Relaxed point defects in AgGa5Se8 (P1)

Each is one defect in a periodic cell, named by the atoms that it adds and removes. Nearby atoms may have rearranged, and its site needn't be the most stable one. Unless it was free, the lattice is the bulk crystal's, which may come from another functional.

Se in place of one Ga atom (Ag10Ga49Se81, charge +1), relaxed in r2SCAN+rVV10:
140
Lattice="-1.2124 -11.1203 0.006 -3.1312 0.3464 -11.8385 22.1216 -5.2092 -11.8311" pbc="T T T"
Ag 18.957 -4.877 -23.648
Se 16.402 -11.59 -22.534
Se 17.043 -5.912 -22.248
Ga 17.548 -13.139 -21.169
Ga 18.2 -7.586 -21.041
Se 13.4 -11.247 -20.648
Se 13.996 -5.679 -20.618
Se 15.695 -14.404 -20.053
Se 16.304 -8.851 -20.04
Ga 11.789 -9.753 -19.563
Ga 12.367 -4.165 -19.56
Se 18.787 -11.788 -19.456
Se 19.441 -6.232 -19.379
Ga 14.242 -12.758 -18.963
Ga 14.841 -7.213 -18.951
Se 10.218 -10.973 -18.295
Ga 17.228 -10.306 -18.337
Se 10.82 -5.415 -18.291
Ga 17.846 -4.713 -18.344
Se 12.362 -13.882 -17.898
Se 12.967 -8.338 -17.892
Ga 8.534 -9.466 -17.51
Ga 9.133 -3.909 -17.508
Se 15.457 -11.535 -17.187
Se 16.065 -5.956 -17.207
Se 17.769 -14.471 -16.683
Se 18.39 -8.986 -16.66
Se 6.765 -10.791 -16.614
Se 7.365 -5.235 -16.615
Ga 13.913 -9.845 -16.231
Ga 14.524 -4.261 -16.238
Se 9.235 -13.606 -15.909
Se 9.842 -8.045 -15.91
Ag 5.243 -9.044 -15.387
Ag 5.849 -3.485 -15.388
Se 12.097 -11.171 -15.275
Se 12.715 -5.604 -15.281
Ga 19.351 -10.585 -15.012
Ga 19.944 -4.915 -15.017
Se 14.61 -14.014 -14.807
Ga 7.619 -12.086 -14.843
Se 15.213 -8.466 -14.813
Ga 8.224 -6.526 -14.845
Se 18.078 -6.285 -14.439
Se 17.572 -11.892 -14.205
Se 3.26 -10.266 -14.193
Ga 10.621 -9.547 -14.201
Se 3.865 -4.704 -14.194
Ga 11.229 -3.987 -14.206
Se 20.745 -9.139 -13.723
Se 20.073 -14.678 -13.63
Ga 13.087 -12.662 -13.557
Se 6.673 -7.785 -13.576
Ga 13.69 -7.109 -13.563
Se 7.281 -2.226 -13.58
Se 8.777 -10.709 -13.141
Se 9.385 -5.149 -13.144
Ag 15.989 -10.193 -13.009
Ag 16.628 -4.649 -13.038
Ga 4.377 -11.857 -12.783
Ga 4.982 -6.295 -12.786
Se 11.263 -13.92 -12.477
Se 11.868 -8.361 -12.478
Ga 18.516 -13.263 -12.441
Se 0.242 -9.707 -12.404
Se 19.159 -7.576 -12.425
Se 0.843 -4.145 -12.405
Se 3.208 -7.624 -11.882
Se 3.815 -2.065 -11.886
Se 14.079 -11.442 -11.787
Se 14.687 -5.866 -11.809
Ga 9.767 -12.219 -11.491
Ga 10.37 -6.659 -11.492
Se 16.875 -14.549 -11.266
Se 17.482 -8.95 -11.263
Se 5.649 -10.428 -11.152
Ga -1.314 -8.299 -11.235
Se 6.254 -4.866 -11.156
Ga -0.715 -2.734 -11.239
Ag 1.171 -11.399 -10.659
Ag 1.781 -5.833 -10.66
Se 8.539 -7.983 -10.538
Se 9.149 -2.424 -10.541
Ga 15.239 -13.052 -10.412
Ga 15.81 -7.412 -10.363
Ga 4.056 -8.892 -10.09
Ga 4.662 -3.331 -10.092
Se 11.047 -10.859 -10.04
Se -2.988 -9.538 -9.999
Se 11.654 -5.301 -10.043
Se -2.399 -3.974 -10.012
Se 13.45 -14.345 -9.498
Ga 6.472 -11.925 -9.457
Se 14.079 -8.799 -9.512
Se -0.284 -6.948 -9.502
Ga 7.076 -6.362 -9.46
Se 0.322 -1.394 -9.503
Se 2.46 -10.103 -8.78
Ga 9.534 -9.482 -8.822
Se 3.065 -4.537 -8.779
Ga 10.142 -3.922 -8.822
Se 5.21 -7.508 -8.403
Se 5.813 -1.944 -8.406
Ag 11.939 -12.593 -8.272
Ag 12.562 -7.039 -8.284
Ga 0.836 -8.498 -8.131
Ga 1.437 -2.938 -8.123
Se 7.696 -10.72 -7.734
Se 8.298 -5.157 -7.736
Se -1.015 -9.797 -7.051
Se 10.559 -8.226 -7.095
Se 11.152 -2.668 -7.086
Se -0.414 -4.233 -7.037
Ga 6.207 -9.019 -6.757
Ga 6.807 -3.458 -6.76
Se 2.096 -7.186 -6.423
Se 2.691 -1.622 -6.416
Ga -2.458 -8.15 -5.961
Ga -1.836 -2.607 -5.886
Se 4.372 -10.34 -5.804
Se 4.971 -4.777 -5.802
Ga -0.053 -11.209 -5.317
Se 7.518 -7.66 -5.338
Ga 0.555 -5.668 -5.331
Se 8.116 -2.103 -5.337
Ga 2.91 -8.741 -4.694
Ga 3.508 -3.175 -4.691
Se -1.187 -6.973 -4.226
Se -0.596 -1.351 -4.189
Ga 5.393 -11.86 -4.103
Ga 6.007 -6.296 -4.109
Se 1.053 -9.912 -3.608
Se 1.649 -4.373 -3.609
Se 4.192 -7.544 -3.031
Se 4.787 -1.983 -3.026
Ga 2.057 -11.484 -1.912
Ga 2.674 -5.936 -1.912
Se 0.883 -7.309 -1.187
Se 1.478 -1.734 -1.179
Ag -0.607 -5.543 -0.038

Ag in place of one Se atom (Ag11Ga50Se79, charge +1), loosely relaxed in r2SCAN+rVV10:
140
Lattice="-1.2124 -11.1203 0.006 -3.1312 0.3464 -11.8385 22.1216 -5.2092 -11.8311" pbc="T T T"
Se 16.445 -11.588 -22.486
Se 17.073 -6.018 -22.488
Ga 17.57 -13.132 -21.109
Ga 18.172 -7.594 -21.122
Se 13.408 -11.252 -20.632
Se 14.013 -5.687 -20.621
Se 15.726 -14.419 -20.02
Se 16.313 -8.853 -20.022
Ga 11.802 -9.732 -19.575
Ga 12.389 -4.179 -19.569
Se 18.819 -11.8 -19.387
Se 19.405 -6.249 -19.387
Ga 14.253 -12.762 -18.952
Ga 14.851 -7.198 -18.94
Se 10.219 -10.945 -18.296
Ga 17.25 -10.274 -18.298
Se 10.807 -5.41 -18.297
Ga 17.85 -4.728 -18.291
Se 12.37 -13.891 -17.891
Se 12.969 -8.33 -17.882
Ga 19.644 -13.344 -17.679
Ga 20.259 -7.806 -17.698
Ga 8.533 -9.443 -17.54
Ga 9.111 -3.918 -17.533
Se 15.471 -11.534 -17.172
Se 16.065 -5.97 -17.162
Se 6.765 -10.796 -16.662
Se 17.792 -14.529 -16.597
Se 18.396 -8.966 -16.604
Se 7.315 -5.23 -16.622
Ga 13.925 -9.833 -16.224
Ga 14.518 -4.269 -16.223
Se 9.204 -13.613 -15.925
Se 9.729 -8.01 -15.864
Ag 5.392 -8.899 -15.551
Ag 5.841 -3.459 -15.399
Se 12.088 -11.151 -15.272
Se 12.697 -5.61 -15.273
Ga 7.62 -12.066 -14.863
Ga 19.365 -10.509 -14.875
Ga 19.984 -4.955 -14.888
Se 14.6 -14.025 -14.785
Se 15.22 -8.477 -14.784
Ga 8.091 -6.5 -14.787
Se 3.456 -10.283 -14.32
Se 3.813 -4.685 -14.255
Se 17.6 -11.898 -14.168
Ga 10.611 -9.525 -14.208
Se 18.206 -6.327 -14.185
Ga 11.204 -3.994 -14.217
Se 20.137 -14.661 -13.578
Ga 13.084 -12.654 -13.551
Se 20.734 -9.062 -13.611
Ga 13.708 -7.098 -13.552
Se 7.281 -2.219 -13.591
Se 6.472 -7.743 -13.503
Se 8.739 -10.672 -13.161
Se 9.337 -5.134 -13.137
Ag 16.01 -10.201 -12.969
Ag 16.612 -4.633 -12.991
Ga 4.421 -11.851 -12.745
Ag 2.667 -8.301 -12.734
Ga 4.646 -6.334 -12.706
Se 11.22 -13.902 -12.491
Se 11.854 -8.346 -12.482
Ga 18.544 -13.26 -12.394
Ga 19.152 -7.671 -12.402
Se 0.28 -9.742 -12.291
Se 0.951 -4.315 -12.226
Se 3.811 -2.028 -11.916
Se 14.061 -11.441 -11.775
Ag -4.236 -10.761 -11.78
Se 14.675 -5.874 -11.779
Ag -3.696 -5.189 -11.832
Ga 9.728 -12.197 -11.526
Ga 10.364 -6.643 -11.514
Se 16.894 -14.541 -11.23
Se 5.532 -10.292 -11.191
Se 17.512 -8.964 -11.235
Ga -1.259 -8.206 -11.18
Se 6.132 -4.895 -11.228
Ga -0.636 -2.813 -11.138
Ag 2.403 -6.335 -10.935
Se 8.521 -7.957 -10.561
Se 9.077 -2.357 -10.564
Ag 1.203 -11.463 -10.523
Ga 15.245 -13.045 -10.407
Ga 15.861 -7.474 -10.408
Ga 3.782 -8.624 -10.315
Se 11.019 -10.867 -10.053
Se 11.627 -5.266 -10.064
Ga 4.651 -3.302 -10.112
Se -2.883 -9.472 -9.944
Se -2.355 -4.008 -9.939
Se 0.073 -6.886 -9.625
Se 13.451 -14.336 -9.485
Ga 6.399 -11.822 -9.511
Se 14.07 -8.774 -9.498
Ga 7.035 -6.337 -9.514
Se 0.341 -1.421 -9.42
Ga 9.532 -9.458 -8.853
Se 3.039 -4.59 -8.901
Ga 10.116 -3.872 -8.869
Se 2.506 -10.008 -8.802
Se 5.145 -7.462 -8.507
Se 5.773 -1.901 -8.439
Ag 11.941 -12.584 -8.266
Ag 12.553 -7.007 -8.309
Ga 0.838 -8.489 -8.053
Ga 1.428 -3.017 -8.085
Se 7.651 -10.681 -7.778
Se 8.259 -5.111 -7.804
Se 10.537 -8.205 -7.117
Se 11.124 -2.662 -7.102
Se -1.006 -9.758 -7.002
Se -0.407 -4.267 -6.967
Ga 6.135 -8.993 -6.873
Ga 6.801 -3.412 -6.814
Se 2.708 -1.652 -6.418
Se 2.108 -7.172 -6.344
Se 4.951 -4.741 -5.872
Se 4.333 -10.325 -5.824
Se 7.461 -7.629 -5.461
Ga -0.055 -11.239 -5.308
Se 8.099 -2.079 -5.344
Ga 0.55 -5.666 -5.228
Ga 2.889 -8.767 -4.656
Ga 3.526 -3.172 -4.678
Ga 5.999 -6.249 -4.207
Se -0.57 -1.374 -4.173
Ga 5.344 -11.835 -4.149
Se -1.191 -6.943 -4.13
Se 1.077 -9.965 -3.56
Se 1.71 -4.352 -3.537
Se 4.23 -7.513 -3.041
Se 4.845 -2.001 -3
Ga 2.125 -11.514 -1.889
Ga 2.71 -5.909 -1.85
Se 0.935 -7.309 -1.172
Se 1.602 -1.786 -1.094

Ag in place of one Se atom (Ag11Ga50Se79, charge -1), relaxed in r2SCAN+rVV10:
140
Lattice="-1.2124 -11.1203 0.006 -3.1312 0.3464 -11.8385 22.1216 -5.2092 -11.8311" pbc="T T T"
Se 16.412 -11.697 -22.5
Se 17.004 -6.041 -22.544
Ga 17.489 -13.269 -21.09
Ga 18.076 -7.632 -21.144
Se 13.39 -11.273 -20.628
Se 14.046 -5.775 -20.587
Se 16.272 -9.057 -20.264
Se 15.617 -14.504 -19.938
Ga 11.773 -9.763 -19.576
Ga 12.52 -4.228 -19.52
Se 18.771 -11.874 -19.446
Se 19.157 -6.212 -19.349
Ga 14.205 -12.785 -18.944
Ga 15.127 -7.287 -18.842
Ga 17.212 -10.301 -18.449
Se 10.202 -11.022 -18.313
Se 10.845 -5.4 -18.28
Se 12.949 -8.361 -17.986
Ga 17.446 -4.858 -18.045
Se 12.475 -13.994 -17.782
Ga 20.205 -7.756 -17.799
Ga 19.604 -13.389 -17.731
Ga 8.558 -9.496 -17.531
Ga 9.174 -3.897 -17.53
Se 15.46 -11.508 -17.22
Se 17.747 -14.533 -16.651
Se 18.362 -8.98 -16.724
Ag 16.193 -6.552 -16.655
Se 6.769 -10.785 -16.601
Se 7.388 -5.21 -16.619
Ga 13.883 -9.807 -16.351
Ga 15.028 -4.285 -16.186
Se 9.256 -13.583 -15.921
Se 9.854 -8.039 -15.94
Ag 5.254 -9.034 -15.382
Ag 5.859 -3.477 -15.396
Se 12.129 -11.14 -15.264
Se 12.904 -5.5 -15.313
Ga 19.943 -4.913 -14.989
Ga 19.339 -10.499 -14.946
Se 15.207 -8.408 -14.893
Ga 8.265 -6.512 -14.864
Ga 7.645 -12.088 -14.844
Se 14.735 -13.821 -14.659
Se 18.163 -6.295 -14.252
Ga 11.336 -3.979 -14.26
Se 17.581 -11.88 -14.228
Se 3.261 -10.261 -14.199
Ga 10.646 -9.529 -14.226
Se 3.871 -4.701 -14.204
Se 20.096 -14.645 -13.659
Se 20.687 -9.065 -13.65
Se 6.697 -7.76 -13.587
Ga 13.712 -7.021 -13.586
Se 7.285 -2.216 -13.581
Ga 13.115 -12.583 -13.499
Se 8.791 -10.693 -13.153
Se 9.459 -5.134 -13.189
Ag 15.982 -10.219 -13.022
Ag 16.58 -4.616 -13.001
Ga 4.383 -11.849 -12.789
Ga 4.998 -6.286 -12.794
Se 11.281 -13.895 -12.475
Ga 18.499 -13.28 -12.452
Se 11.9 -8.338 -12.514
Ga 19.094 -7.687 -12.452
Se 0.218 -9.687 -12.397
Se 0.841 -4.127 -12.413
Se 3.221 -7.609 -11.886
Se 3.816 -2.046 -11.88
Ag 20.9 -16.308 -11.846
Ag 21.462 -10.731 -11.81
Se 14.681 -5.873 -11.773
Se 14.067 -11.39 -11.703
Ga 9.778 -12.214 -11.511
Ga 10.411 -6.645 -11.52
Se 17.445 -8.961 -11.294
Se 16.887 -14.558 -11.237
Se 5.646 -10.418 -11.152
Ga -1.371 -8.296 -11.221
Se 6.258 -4.851 -11.159
Ga -0.738 -2.718 -11.247
Ag 1.143 -11.389 -10.657
Ag 1.762 -5.829 -10.675
Se 8.564 -7.964 -10.552
Se 9.153 -2.417 -10.549
Ga 15.254 -13.057 -10.394
Ga 15.861 -7.45 -10.344
Ga 4.048 -8.885 -10.088
Ga 4.654 -3.325 -10.09
Se 11.052 -10.858 -10.05
Se -2.983 -9.594 -9.979
Se 11.67 -5.297 -10.038
Se -2.378 -3.954 -10.007
Ga 6.48 -11.922 -9.464
Se 14.049 -8.776 -9.494
Se -0.286 -6.951 -9.509
Ga 7.09 -6.358 -9.473
Se 0.295 -1.374 -9.496
Se 13.511 -14.38 -9.423
Se 2.45 -10.087 -8.782
Ga 9.556 -9.473 -8.834
Se 3.048 -4.524 -8.789
Ga 10.159 -3.918 -8.833
Se 5.218 -7.496 -8.412
Se 5.819 -1.938 -8.409
Ag 11.94 -12.627 -8.308
Ag 12.579 -7.022 -8.252
Ga 0.8 -8.499 -8.112
Ga 1.404 -2.929 -8.124
Se 7.696 -10.702 -7.748
Se 8.302 -5.15 -7.748
Se 10.555 -8.236 -7.084
Se -0.444 -4.211 -7.055
Se 11.143 -2.663 -7.089
Se -1.033 -9.796 -7.034
Ga 6.211 -9.008 -6.762
Ga 6.814 -3.456 -6.765
Se 2.07 -7.171 -6.424
Se 2.683 -1.621 -6.423
Se 4.371 -10.319 -5.808
Se 4.976 -4.767 -5.808
Ga -0.087 -11.222 -5.319
Se 7.515 -7.651 -5.334
Ga 0.508 -5.641 -5.332
Se 8.12 -2.091 -5.346
Ga 2.884 -8.725 -4.7
Ga 3.494 -3.174 -4.698
Se -1.222 -6.918 -4.218
Se -0.63 -1.372 -4.231
Ga 5.389 -11.851 -4.113
Ga 5.99 -6.296 -4.109
Se 1.045 -9.916 -3.617
Se 1.651 -4.358 -3.62
Se 4.17 -7.529 -3.033
Se 4.789 -1.969 -3.044
Ga 2.051 -11.473 -1.911
Ga 2.644 -5.915 -1.897
Se 0.856 -7.281 -1.171
Se 1.484 -1.733 -1.212

Ag in place of one Se atom (Ag11Ga50Se79, charge -3), relaxed in r2SCAN+rVV10:
140
Lattice="-1.2124 -11.1203 0.006 -3.1312 0.3464 -11.8385 22.1216 -5.2092 -11.8311" pbc="T T T"
Se 16.42 -11.643 -22.565
Se 17.051 -6.067 -22.505
Ga 17.455 -13.205 -21.096
Ga 18.156 -7.676 -21.136
Se 13.388 -11.289 -20.623
Se 14.027 -5.757 -20.588
Se 16.311 -9.023 -20.252
Se 15.709 -14.472 -19.945
Ga 11.771 -9.789 -19.563
Se 18.79 -11.829 -19.45
Se 19.432 -6.28 -19.537
Ga 12.528 -4.171 -19.54
Ga 14.234 -12.837 -18.955
Ga 15.099 -7.222 -18.757
Ga 17.208 -10.288 -18.449
Se 10.157 -11.025 -18.305
Se 10.849 -5.38 -18.305
Ga 17.596 -5.085 -18.093
Se 12.889 -8.385 -17.969
Se 12.428 -13.951 -17.821
Ga 19.637 -13.317 -17.69
Ga 8.552 -9.473 -17.523
Ga 9.188 -3.9 -17.519
Se 15.453 -11.499 -17.223
Se 17.831 -14.554 -16.762
Se 18.386 -8.958 -16.744
Se 6.758 -10.774 -16.6
Ag 16.196 -6.578 -16.597
Se 7.394 -5.212 -16.603
Ga 13.857 -9.823 -16.345
Ga 14.833 -4.52 -16.212
Se 9.232 -13.612 -15.864
Se 9.835 -8.026 -15.919
Ag 5.24 -9.03 -15.394
Ag 5.867 -3.478 -15.393
Se 12.082 -11.15 -15.253
Se 12.626 -5.543 -15.208
Ga 19.346 -10.467 -14.96
Ga 19.925 -4.875 -15.042
Se 14.605 -13.878 -14.765
Ga 7.649 -12.074 -14.848
Se 15.136 -8.471 -14.826
Ga 8.249 -6.517 -14.834
Se 17.588 -11.868 -14.256
Se 3.264 -10.253 -14.189
Ga 10.642 -9.528 -14.215
Se 18.168 -6.263 -14.24
Se 3.88 -4.704 -14.207
Ga 11.203 -4.006 -14.123
Se 20.096 -14.65 -13.671
Se 20.679 -9.012 -13.673
Se 6.668 -7.782 -13.583
Ga 13.647 -7.023 -13.59
Se 7.283 -2.203 -13.584
Ga 13.133 -12.603 -13.52
Se 8.765 -10.677 -13.144
Se 9.287 -5.133 -13.074
Ag 15.982 -10.229 -13.009
Ag 16.533 -4.567 -13.043
Ga 4.39 -11.843 -12.785
Ga 4.994 -6.293 -12.792
Ga 18.501 -13.263 -12.476
Se 11.848 -8.354 -12.469
Se 11.245 -13.87 -12.445
Se 0.227 -9.672 -12.402
Ga 19.093 -7.64 -12.438
Se 0.873 -4.126 -12.434
Ag 21.468 -10.721 -11.903
Se 3.22 -7.609 -11.878
Se 3.831 -2.048 -11.885
Ag 20.894 -16.29 -11.841
Se 14.665 -5.886 -11.793
Se 14.048 -11.396 -11.707
Ga 9.779 -12.189 -11.508
Ga 10.368 -6.659 -11.515
Se 16.875 -14.546 -11.277
Se 17.449 -8.944 -11.293
Ga -1.369 -8.285 -11.213
Ga -0.715 -2.734 -11.249
Se 5.653 -10.415 -11.145
Se 6.246 -4.86 -11.147
Ag 1.18 -11.364 -10.676
Ag 1.769 -5.812 -10.674
Se 8.537 -7.981 -10.52
Se 9.156 -2.399 -10.528
Ga 15.254 -13.049 -10.407
Ga 15.862 -7.435 -10.344
Ga 4.055 -8.883 -10.084
Se -2.336 -4.026 -10.077
Ga 4.656 -3.326 -10.087
Se 11.042 -10.859 -10.016
Se -2.995 -9.539 -9.987
Se 11.654 -5.321 -10.043
Se 13.492 -14.38 -9.471
Ga 6.481 -11.919 -9.452
Se 14.056 -8.788 -9.487
Se -0.252 -6.952 -9.506
Ga 7.086 -6.36 -9.457
Se 0.37 -1.394 -9.532
Se 2.474 -10.089 -8.781
Ga 9.557 -9.469 -8.809
Se 3.077 -4.537 -8.785
Ga 10.178 -3.92 -8.833
Se 5.211 -7.492 -8.401
Se 5.819 -1.935 -8.404
Ag 11.948 -12.655 -8.303
Ag 12.594 -7.033 -8.25
Ga 0.818 -8.505 -8.1
Ga 1.428 -2.943 -8.119
Se 7.691 -10.704 -7.732
Se 8.304 -5.141 -7.748
Se 10.541 -8.211 -7.072
Se -0.385 -4.242 -7.064
Se 11.134 -2.668 -7.077
Se -1.004 -9.76 -7.036
Ga 6.208 -9.011 -6.76
Ga 6.824 -3.449 -6.763
Se 2.1 -7.172 -6.413
Se 2.7 -1.614 -6.426
Ga -1.892 -2.561 -6.028
Se 4.38 -10.322 -5.798
Se 4.991 -4.751 -5.801
Ga -0.104 -11.223 -5.337
Se 7.515 -7.646 -5.344
Ga 0.55 -5.623 -5.312
Se 8.128 -2.089 -5.338
Ga 2.88 -8.731 -4.695
Ga 3.512 -3.146 -4.689
Se -0.623 -1.382 -4.256
Se -1.15 -6.866 -4.18
Ga 5.4 -11.846 -4.105
Ga 5.993 -6.295 -4.113
Se 1.05 -9.928 -3.624
Se 1.691 -4.337 -3.609
Se 4.188 -7.535 -3.041
Se 4.81 -1.952 -3.031
Ga 2.052 -11.462 -1.899
Ga 2.664 -5.914 -1.901
Se 0.889 -7.294 -1.197
Se 1.5 -1.725 -1.194

Ag in place of one Se atom (Ag11Ga50Se79, charge -2, atomic moments summing to 0.7 μB), relaxed in r2SCAN+rVV10:
140
Lattice="-1.2124 -11.1203 0.006 -3.1312 0.3464 -11.8385 22.1216 -5.2092 -11.8311" pbc="T T T"
Se 16.415 -11.675 -22.537
Se 17.032 -6.062 -22.536
Ga 18.124 -7.668 -21.16
Ga 17.473 -13.241 -21.098
Se 13.395 -11.293 -20.616
Se 14.043 -5.765 -20.585
Se 16.298 -9.051 -20.273
Se 15.668 -14.499 -19.956
Ga 11.787 -9.769 -19.567
Se 18.781 -11.856 -19.453
Se 19.316 -6.26 -19.471
Ga 12.533 -4.193 -19.52
Ga 14.225 -12.829 -18.94
Ga 15.143 -7.263 -18.821
Ga 17.206 -10.304 -18.455
Se 10.19 -11.009 -18.303
Se 10.85 -5.387 -18.29
Ga 17.542 -5.001 -18.117
Se 12.945 -8.364 -17.98
Se 12.459 -13.984 -17.789
Ga 20.218 -7.773 -17.834
Ga 19.614 -13.363 -17.719
Ga 8.563 -9.471 -17.521
Ga 9.186 -3.894 -17.519
Se 15.457 -11.506 -17.218
Se 17.777 -14.552 -16.724
Se 18.37 -8.973 -16.743
Se 6.77 -10.769 -16.6
Ag 16.19 -6.546 -16.634
Se 7.394 -5.205 -16.606
Ga 13.875 -9.811 -16.341
Ga 14.915 -4.426 -16.144
Se 9.243 -13.595 -15.88
Se 9.853 -8.021 -15.923
Ag 5.245 -9.029 -15.387
Ag 5.864 -3.472 -15.391
Se 12.105 -11.136 -15.252
Se 12.726 -5.521 -15.238
Ga 19.337 -10.49 -14.962
Ga 19.923 -4.893 -15.027
Se 15.171 -8.424 -14.861
Ga 7.647 -12.074 -14.844
Ga 8.257 -6.511 -14.844
Se 14.658 -13.832 -14.709
Se 18.156 -6.276 -14.251
Se 17.578 -11.878 -14.248
Se 3.261 -10.253 -14.194
Ga 10.643 -9.52 -14.214
Se 3.877 -4.7 -14.204
Ga 11.247 -3.99 -14.167
Se 20.089 -14.649 -13.677
Se 20.678 -9.044 -13.673
Se 6.681 -7.77 -13.583
Ga 13.664 -7.021 -13.58
Se 7.283 -2.2 -13.58
Ga 13.116 -12.583 -13.497
Se 8.778 -10.68 -13.145
Se 9.351 -5.129 -13.112
Ag 15.978 -10.222 -13.026
Ag 16.545 -4.583 -13.029
Ga 4.384 -11.839 -12.783
Ga 4.995 -6.288 -12.791
Ga 18.496 -13.275 -12.47
Se 11.868 -8.348 -12.476
Ga 19.089 -7.665 -12.459
Se 11.257 -13.874 -12.448
Se 0.224 -9.684 -12.403
Se 0.859 -4.13 -12.428
Ag 20.896 -16.295 -11.856
Ag 21.456 -10.736 -11.873
Se 3.22 -7.608 -11.88
Se 3.824 -2.045 -11.88
Se 14.673 -5.879 -11.782
Se 14.059 -11.383 -11.697
Ga 9.778 -12.192 -11.501
Ga 10.384 -6.65 -11.509
Se 16.876 -14.553 -11.264
Se 17.447 -8.955 -11.302
Ga -0.724 -2.73 -11.254
Ga -1.367 -8.291 -11.225
Se 5.65 -10.414 -11.143
Se 6.251 -4.855 -11.149
Ag 1.158 -11.376 -10.664
Ag 1.763 -5.821 -10.673
Se 8.548 -7.972 -10.528
Se 9.156 -2.402 -10.531
Ga 15.255 -13.05 -10.401
Ga 15.869 -7.439 -10.346
Ga 4.052 -8.882 -10.084
Se -2.353 -4.006 -10.06
Ga 4.656 -3.324 -10.087
Se 11.046 -10.853 -10.02
Se -2.987 -9.567 -9.993
Se 11.66 -5.306 -10.035
Ga 6.481 -11.917 -9.452
Se 14.063 -8.777 -9.486
Se -0.269 -6.957 -9.508
Ga 7.087 -6.357 -9.46
Se 0.33 -1.389 -9.514
Se 13.507 -14.38 -9.442
Se 2.462 -10.089 -8.782
Ga 9.556 -9.465 -8.811
Se 3.063 -4.532 -8.788
Ga 10.171 -3.913 -8.825
Se 5.213 -7.493 -8.402
Se 5.819 -1.937 -8.404
Ag 11.957 -12.638 -8.296
Ag 12.593 -7.025 -8.249
Ga 0.809 -8.506 -8.104
Ga 1.417 -2.939 -8.121
Se 7.694 -10.701 -7.733
Se 8.303 -5.141 -7.745
Se 10.551 -8.214 -7.074
Se -0.414 -4.232 -7.064
Se 11.145 -2.659 -7.077
Se -1.019 -9.783 -7.037
Ga 6.209 -9.008 -6.758
Ga 6.82 -3.45 -6.76
Se 2.084 -7.175 -6.417
Se 2.692 -1.621 -6.425
Se 4.375 -10.32 -5.803
Se 4.984 -4.759 -5.804
Ga -0.096 -11.227 -5.33
Se 7.517 -7.646 -5.339
Ga 0.526 -5.638 -5.325
Se 8.126 -2.088 -5.339
Ga 2.882 -8.732 -4.697
Ga 3.501 -3.164 -4.694
Se -1.193 -6.899 -4.208
Se -0.633 -1.377 -4.25
Ga 5.395 -11.847 -4.109
Ga 5.994 -6.294 -4.111
Se 1.044 -9.924 -3.624
Se 1.667 -4.352 -3.618
Se 4.181 -7.534 -3.04
Se 4.798 -1.961 -3.042
Ga 2.051 -11.47 -1.91
Ga 2.657 -5.917 -1.906
Se 0.876 -7.291 -1.194
Se 1.491 -1.731 -1.208
